Relaxed structures: SrLaAg2Ge2

One point defect at a time was put into SrLaAg2Ge2: La vacancy; La interstitial; C interstitial. The perfect cell has 24 atoms. Its lattice was held, and the atoms relaxed.

SrLaAg2Ge2 (P-3m1), relaxed in PBEsol:
{"group": "P-3m1", "cell": {"a": 4.531, "c": 8.037}, "sites": [["Ag", "2d", "1/3", "2/3", 0.2549], ["Ge", "2d", "1/3", "2/3", 0.7223], ["La", "1b", 0, 0, 0.5], ["Sr", "1a", 0, 0, 0]]}

A neutral La vacancy in SrLaAg2Ge2 (P-3m1), 24-atom cell, relaxed in PBEsol:
23
Lattice="0 0 8.0372 9.0629 0 0 -4.5314 7.8487 0" pbc="T T T"
Sr 4.362 7.749 0.004
Ag 0.006 2.601 1.737
Ag -2.275 6.551 1.737
Ge 2.324 1.34 1.787
Ge 0.055 5.262 1.944
Ag 4.551 2.626 2.392
Ge 6.884 1.319 2.539
Ge 4.585 5.3 2.539
Ag 2.334 6.578 2.558
La 2.008 3.707 4.017
La -2.048 4.048 4.025
La -0.316 7.732 4.017
Ag 6.881 1.235 5.508
Ge 4.535 2.617 5.502
Ag 4.512 5.339 5.508
Ge 2.189 6.495 5.474
Ge -0.036 2.587 6.246
Ag -0.025 5.216 6.24
Ge -2.308 6.521 6.246
Ag 2.263 1.304 6.29
Sr 4.769 0.086 8.03
Sr 6.589 3.803 8.03
Sr 2.461 4.085 8.03

A neutral La interstitial in SrLaAg2Ge2 (P-3m1), 24-atom cell, relaxed in PBEsol:
25
Lattice="0 0 8.0372 9.0629 0 0 -4.5314 7.8487 0" pbc="T T T"
Sr -1.873 4.038 0.007
Sr 1.873 4.038 0.007
Sr 4.531 2.593 0.088
La 0 7.367 0.079
Ge 2.338 1.222 1.793
Ge 6.725 1.222 1.793
Ge 4.531 5.058 1.905
Ag 0 2.442 2.206
Ge 0 5.149 2.181
Ag -2.319 6.465 2.194
Ag 2.319 6.465 2.194
Ag 4.531 2.456 2.825
La 4.531 7.731 4.026
La -2.189 3.864 4.05
La 2.189 3.864 4.05
La 0 7.63 4.083
Ge 4.531 2.492 5.374
Ge 0 2.454 5.685
Ge -2.298 6.472 5.775
Ge 2.298 6.472 5.775
Ag 0 5.127 5.876
Ag 4.531 5.09 6.097
Ag 2.3 1.23 6.165
Ag 6.763 1.23 6.165
Sr 4.531 7.71 8.015

A neutral C interstitial in SrLaAg2Ge2 (P-3m1), 24-atom cell, relaxed in PBEsol:
{"group": "C2/m", "cell": {"a": 15.697, "b": 9.063, "c": 8.037, "beta": 90.0}, "sites": [["Ag", "4i", 0.0837, 0.5, 0.2209], ["Ag", "4i", 0.0906, 0, 0.2641], ["Ag", "8j", 0.1643, 0.2474, 0.7364], ["C", "2c", 0, 0, 0.5], ["Ge", "4i", 0.0758, 0, 0.6985], ["Ge", "4i", 0.0845, 0.5, 0.7695], ["Ge", "8j", 0.1686, 0.2532, 0.2762], ["La", "4h", 0, 0.2773, 0.5], ["La", "4i", 0.2436, 0.5, 0.5012], ["Sr", "4g", 0, 0.2407, 0], ["Sr", "4i", 0.246, 0, 0.9978]]}
